Relaxed structures: Pm-3m Mg3NF3(100) on Pm-3m CsPbCl3(100)

2 cells of Mg3NF3(100) on 1 of CsPbCl3(100), with [01-1] along [010]; the film is strained by −4.9% and −4.9% in the plane and +2.9% along its normal. The learned potential PET-MAD placed the film on the substrate, for up to three pairs of terminations. DFT then relaxed up to 6 Å on each side of the interface, with the rest of the substrate held and the rest of the film rigid, and the same atoms of each slab alone.

The interface (12 Cl, 4 Cs, 30 F, 30 Mg, 10 N and 4 Pb atoms), relaxed in r2SCAN+rVV10:
90
Lattice="5.6251 0 0 0 5.6251 0 0 0 56" pbc="T T F"
Cl 2.775 2.801 7.096
Cs 5.617 5.624 7.641
Pb 2.801 2.815 9.867
Cl 2.793 0.001 10
Cl 5.617 2.798 10.005
Cs 0 0 12.792
Cl 2.813 2.813 12.792
Cl 2.813 0 15.605
Cl 0 2.813 15.605
Pb 2.813 2.813 15.605
Cs 0 0 18.417
Cl 2.813 2.813 18.417
Cl 2.813 0 21.23
Cl 0 2.813 21.23
Pb 2.813 2.813 21.23
Cs 0.016 0.019 23.934
Cl 2.813 2.831 24.061
Cl 2.819 0.024 26.37
Cl 0.007 2.838 26.37
Pb 2.821 2.837 26.852
Mg 2.821 0.027 28.948
F 1.451 1.471 28.92
F 4.189 1.472 28.921
Mg 0.008 2.841 28.948
F 1.451 4.21 28.92
F 4.189 4.209 28.92
F 0.008 0.029 31.068
N 2.821 0.029 31.083
Mg 1.416 1.436 31.081
Mg 4.225 1.437 31.08
N 0.008 2.841 31.083
F 2.821 2.841 31.122
Mg 1.416 4.246 31.082
Mg 4.225 4.246 31.081
Mg 2.821 0.029 33.243
F 1.413 1.434 33.242
F 4.229 1.434 33.243
Mg 0.008 2.842 33.243
F 1.414 4.249 33.242
F 4.229 4.25 33.242
F 0.008 0.029 35.397
N 2.821 0.03 35.401
Mg 1.414 1.435 35.4
Mg 4.228 1.437 35.401
N 0.009 2.842 35.401
F 2.82 2.841 35.397
Mg 1.415 4.249 35.401
Mg 4.227 4.248 35.4
Mg 2.822 0.029 37.551
F 1.417 1.435 37.55
F 4.226 1.437 37.551
Mg 0.01 2.841 37.551
F 1.414 4.25 37.551
F 4.23 4.247 37.55
F 0.008 0.029 39.698
N 2.821 0.03 39.702
Mg 1.414 1.435 39.701
Mg 4.228 1.437 39.702
N 0.009 2.842 39.702
F 2.82 2.841 39.698
Mg 1.415 4.249 39.702
Mg 4.227 4.248 39.701
Mg 2.822 0.029 41.852
F 1.417 1.435 41.851
F 4.226 1.437 41.852
Mg 0.01 2.841 41.852
F 1.414 4.25 41.852
F 4.23 4.247 41.851
F 0.008 0.029 43.988
N 2.82 0.028 44.001
Mg 1.413 1.433 44.012
Mg 4.225 1.436 44.014
N 0.007 2.84 44.001
F 2.821 2.841 43.988
Mg 1.413 4.249 44.014
Mg 4.225 4.246 44.012
Mg 2.822 0.027 46.169
F 1.412 1.431 46.16
F 4.225 1.433 46.16
Mg 0.009 2.839 46.169
F 1.412 4.246 46.16
F 4.224 4.244 46.16
N 2.818 0.027 48.282
N 0.006 2.84 48.282
Mg 1.409 1.431 48.421
Mg 4.223 1.434 48.421
Mg 1.411 4.247 48.421
Mg 4.222 4.244 48.421
F 0.005 0.024 48.904
F 2.817 2.837 48.904

The strained slab of Pm-3m Mg3NF3(100) alone (30 F, 30 Mg and 10 N atoms), relaxed in r2SCAN+rVV10:
70
Lattice="5.6251 0 0 0 5.6251 0 0 0 33.6" pbc="T T F"
F 1.417 1.438 6.779
F 4.229 1.438 6.779
F 1.417 4.25 6.779
F 4.23 4.25 6.779
Mg 2.824 0.032 6.888
Mg 0.011 2.844 6.888
F 0.011 0.032 8.994
N 2.824 0.032 8.976
Mg 1.417 1.438 8.964
Mg 4.23 1.438 8.964
N 0.011 2.844 8.976
F 2.824 2.844 8.994
Mg 1.417 4.25 8.964
Mg 4.23 4.25 8.964
Mg 2.825 0.032 11.132
F 1.418 1.438 11.125
F 4.231 1.438 11.125
Mg 0.012 2.845 11.132
F 1.418 4.251 11.125
F 4.23 4.25 11.125
F 0.012 0.031 13.281
N 2.825 0.033 13.285
Mg 1.418 1.438 13.284
Mg 4.231 1.44 13.285
N 0.013 2.845 13.285
F 2.824 2.844 13.281
Mg 1.419 4.252 13.285
Mg 4.231 4.251 13.284
Mg 2.826 0.032 15.435
F 1.421 1.438 15.434
F 4.23 1.44 15.436
Mg 0.014 2.844 15.435
F 1.418 4.253 15.436
F 4.234 4.25 15.434
F 0.012 0.031 17.582
N 2.825 0.033 17.586
Mg 1.418 1.438 17.585
Mg 4.231 1.44 17.586
N 0.013 2.845 17.586
F 2.824 2.844 17.582
Mg 1.419 4.252 17.586
Mg 4.231 4.251 17.585
Mg 2.826 0.032 19.736
F 1.421 1.438 19.735
F 4.23 1.44 19.736
Mg 0.014 2.844 19.736
F 1.418 4.253 19.736
F 4.234 4.25 19.735
F 0.012 0.032 21.872
N 2.824 0.03 21.885
Mg 1.417 1.436 21.896
Mg 4.229 1.439 21.898
N 0.011 2.843 21.885
F 2.825 2.844 21.872
Mg 4.229 4.249 21.896
Mg 1.416 4.252 21.898
F 1.415 1.434 24.044
F 4.229 1.436 24.044
F 1.416 4.249 24.044
F 4.228 4.247 24.044
Mg 2.825 0.029 24.053
Mg 0.013 2.842 24.053
N 2.822 0.03 26.166
N 0.009 2.842 26.166
Mg 1.413 1.434 26.305
Mg 4.227 1.437 26.305
Mg 1.414 4.25 26.305
Mg 4.226 4.247 26.305
F 0.008 0.027 26.789
F 2.821 2.84 26.789

The interface (12 Cl, 4 Cs, 30 F, 30 Mg, 10 N and 4 Pb atoms), relaxed in r2SCAN+rVV10:
90
Lattice="5.6251 0 0 0 5.6251 0 0 0 56" pbc="T T F"
Cl 2.775 2.801 6.966
Cs 5.617 5.624 7.511
Pb 2.801 2.815 9.736
Cl 2.793 0.001 9.87
Cl 5.617 2.798 9.875
Cs 0 0 12.662
Cl 2.813 2.813 12.662
Cl 2.813 0 15.474
Cl 0 2.813 15.474
Pb 2.813 2.813 15.474
Cs 0 0 18.287
Cl 2.813 2.813 18.287
Cl 2.813 0 21.1
Cl 0 2.813 21.1
Pb 2.813 2.813 21.1
Cs 0.039 5.602 23.866
Cl 2.812 2.799 23.95
Cl 0.018 2.775 26.328
Cl 2.846 5.601 26.327
Pb 2.821 2.8 26.724
F 1.429 1.346 28.999
Mg 0.035 2.767 29.01
F 4.273 4.191 28.997
Mg 2.853 5.584 29.012
N 4.238 1.382 29.519
N 1.467 4.152 29.507
Mg 0.039 5.58 29.578
Mg 2.851 2.766 29.794
F 0.042 5.578 31.626
Mg 4.279 1.343 31.729
Mg 1.429 4.191 31.731
F 0.041 2.768 31.797
F 2.853 2.768 31.753
F 2.853 5.578 31.796
F 1.448 1.361 33.923
N 4.264 1.356 33.91
Mg 0.041 2.767 33.876
Mg 2.854 2.767 33.943
N 1.444 4.177 33.911
F 4.259 4.172 33.923
Mg 2.853 5.58 33.874
Mg 0.041 5.579 33.975
Mg 4.26 1.36 36.078
F 0.039 2.769 36.079
F 2.855 2.766 36.078
Mg 1.448 4.173 36.078
F 0.042 5.579 36.078
F 2.852 5.581 36.079
F 1.446 1.36 38.225
N 4.259 1.361 38.229
Mg 0.04 2.768 38.23
Mg 2.852 2.767 38.228
N 1.446 4.174 38.229
F 4.258 4.173 38.225
Mg 0.04 5.579 38.228
Mg 2.853 5.58 38.23
Mg 4.26 1.36 40.379
F 0.039 2.769 40.38
F 2.855 2.766 40.379
Mg 1.448 4.173 40.379
F 0.042 5.579 40.379
F 2.852 5.581 40.38
F 1.446 1.36 42.526
N 4.259 1.361 42.53
Mg 0.04 2.768 42.53
Mg 2.852 2.767 42.529
N 1.446 4.174 42.53
F 4.258 4.173 42.526
Mg 0.04 5.579 42.529
Mg 2.853 5.58 42.53
Mg 4.258 1.36 44.681
F 0.039 2.767 44.679
F 2.851 2.765 44.678
Mg 1.445 4.172 44.681
F 0.038 5.577 44.678
F 2.851 5.579 44.679
F 1.443 1.359 46.808
N 4.256 1.359 46.825
Mg 0.037 2.766 46.848
N 1.444 4.171 46.825
F 4.256 4.171 46.808
Mg 2.85 5.579 46.848
Mg 2.849 2.765 46.851
Mg 0.037 5.577 46.851
Mg 4.256 1.359 48.929
Mg 1.444 4.171 48.929
F 0.036 2.766 49.002
F 2.849 2.765 49.003
F 0.036 5.578 49.003
F 2.848 5.579 49.002

The strained slab of Pm-3m Mg3NF3(100) alone (30 F, 30 Mg and 10 N atoms), relaxed in r2SCAN+rVV10:
70
Lattice="5.6251 0 0 0 5.6251 0 0 0 33.6" pbc="T T F"
F 1.449 1.36 6.897
F 4.262 4.172 6.897
Mg 0.043 2.766 7.321
Mg 2.855 2.766 7.324
Mg 0.043 5.579 7.323
Mg 2.856 5.579 7.321
N 4.262 1.36 7.431
N 1.449 4.173 7.431
Mg 4.262 1.36 9.546
F 0.043 2.767 9.544
F 2.856 2.767 9.543
Mg 1.449 4.173 9.546
F 0.043 5.579 9.543
F 2.856 5.578 9.544
F 1.45 1.36 11.706
N 4.262 1.36 11.71
Mg 0.043 2.767 11.704
Mg 2.856 2.766 11.705
N 1.45 4.173 11.71
F 4.262 4.173 11.705
Mg 0.043 5.579 11.704
Mg 2.856 5.579 11.704
Mg 4.263 1.361 13.867
F 0.042 2.769 13.868
F 2.857 2.767 13.867
Mg 1.45 4.173 13.867
F 0.045 5.579 13.867
F 2.854 5.582 13.868
F 1.448 1.36 16.015
N 4.261 1.361 16.018
Mg 0.043 2.768 16.019
Mg 2.855 2.767 16.018
N 1.449 4.174 16.018
F 4.261 4.173 16.015
Mg 0.042 5.58 16.018
Mg 2.855 5.581 16.019
Mg 4.263 1.361 18.168
F 0.042 2.769 18.169
F 2.857 2.767 18.168
Mg 1.45 4.173 18.168
F 0.045 5.579 18.168
F 2.854 5.582 18.169
F 1.448 1.36 20.316
N 4.261 1.361 20.319
Mg 0.043 2.768 20.32
Mg 2.855 2.767 20.318
N 1.449 4.174 20.319
F 4.261 4.173 20.316
Mg 0.042 5.58 20.318
Mg 2.855 5.581 20.32
Mg 4.261 1.36 22.47
F 0.041 2.767 22.468
F 2.853 2.765 22.467
Mg 1.448 4.173 22.47
F 0.041 5.578 22.467
F 2.854 5.579 22.468
F 1.446 1.359 24.597
N 4.259 1.359 24.614
Mg 0.04 2.767 24.637
Mg 2.852 2.765 24.64
N 1.446 4.172 24.614
F 4.258 4.172 24.597
Mg 0.039 5.578 24.64
Mg 2.853 5.579 24.637
Mg 4.259 1.359 26.718
Mg 1.446 4.172 26.718
F 0.038 2.767 26.791
F 2.851 2.765 26.792
F 0.038 5.578 26.792
F 2.851 5.579 26.791

The interface (12 Cl, 4 Cs, 30 F, 30 Mg, 10 N and 4 Pb atoms), relaxed in r2SCAN+rVV10:
90
Lattice="5.6251 0 0 0 5.6251 0 0 0 56" pbc="T T F"
Pb 2.801 2.806 6.899
Cl 5.622 2.8 7.292
Cl 2.805 5.62 7.292
Cl 2.81 2.803 9.574
Cs 5.623 5.618 9.621
Cl 2.813 0 12.445
Cl 0 2.813 12.445
Pb 2.813 2.813 12.445
Cs 0 0 15.257
Cl 2.813 2.813 15.257
Cl 2.813 0 18.07
Cl 0 2.813 18.07
Pb 2.813 2.813 18.07
Cs 0 0 20.882
Cl 2.813 2.813 20.882
Cl 0.015 2.763 23.642
Cl 2.828 5.588 23.643
Pb 2.829 2.774 23.721
Cs 0.019 5.572 26.161
Cl 2.859 2.733 26.526
F 4.325 1.253 29.082
Mg 2.878 2.701 29.098
F 1.432 4.146 29.104
N 1.494 1.315 29.689
Mg 0.066 2.7 29.685
N 4.263 4.083 29.691
Mg 0.066 5.511 29.733
Mg 2.878 5.512 29.685
Mg 1.519 1.337 31.837
F 0.066 2.697 31.808
Mg 4.24 4.059 31.837
F 0.066 5.512 31.797
F 2.88 5.511 31.807
F 2.88 2.697 31.973
N 1.469 1.287 34.012
F 4.287 1.29 34.019
Mg 0.067 2.697 34.024
Mg 2.88 2.697 34.016
F 1.472 4.105 34.018
N 4.29 4.108 34.012
Mg 0.067 5.51 34.003
Mg 2.88 5.51 34.024
Mg 1.474 1.29 36.174
F 0.068 2.696 36.173
F 2.878 2.699 36.175
Mg 4.286 4.103 36.174
F 0.065 5.511 36.175
F 2.881 5.509 36.173
N 1.473 1.291 38.325
F 4.284 1.29 38.321
Mg 0.066 2.697 38.324
Mg 2.879 2.698 38.325
F 1.472 4.103 38.321
N 4.285 4.104 38.325
Mg 0.066 5.511 38.325
Mg 2.878 5.509 38.324
Mg 1.474 1.29 40.475
F 0.068 2.696 40.474
F 2.878 2.699 40.475
Mg 4.286 4.103 40.475
F 0.065 5.511 40.475
F 2.881 5.509 40.474
N 1.473 1.291 42.626
F 4.284 1.29 42.622
Mg 0.066 2.697 42.625
Mg 2.879 2.698 42.626
F 1.472 4.103 42.622
N 4.285 4.104 42.626
Mg 0.066 5.511 42.626
Mg 2.878 5.509 42.625
Mg 1.472 1.29 44.776
F 0.064 2.695 44.774
F 2.877 2.696 44.775
Mg 4.284 4.102 44.776
F 0.065 5.509 44.775
F 2.877 5.507 44.774
N 1.47 1.289 46.921
F 4.282 1.289 46.903
Mg 0.063 2.695 46.947
Mg 2.876 2.696 46.944
F 1.47 4.101 46.903
N 4.282 4.101 46.921
Mg 0.064 5.509 46.944
Mg 2.875 5.507 46.947
Mg 1.47 1.289 49.024
Mg 4.282 4.101 49.024
F 0.062 2.695 49.098
F 2.874 2.696 49.097
F 0.062 5.509 49.097
F 2.875 5.508 49.098
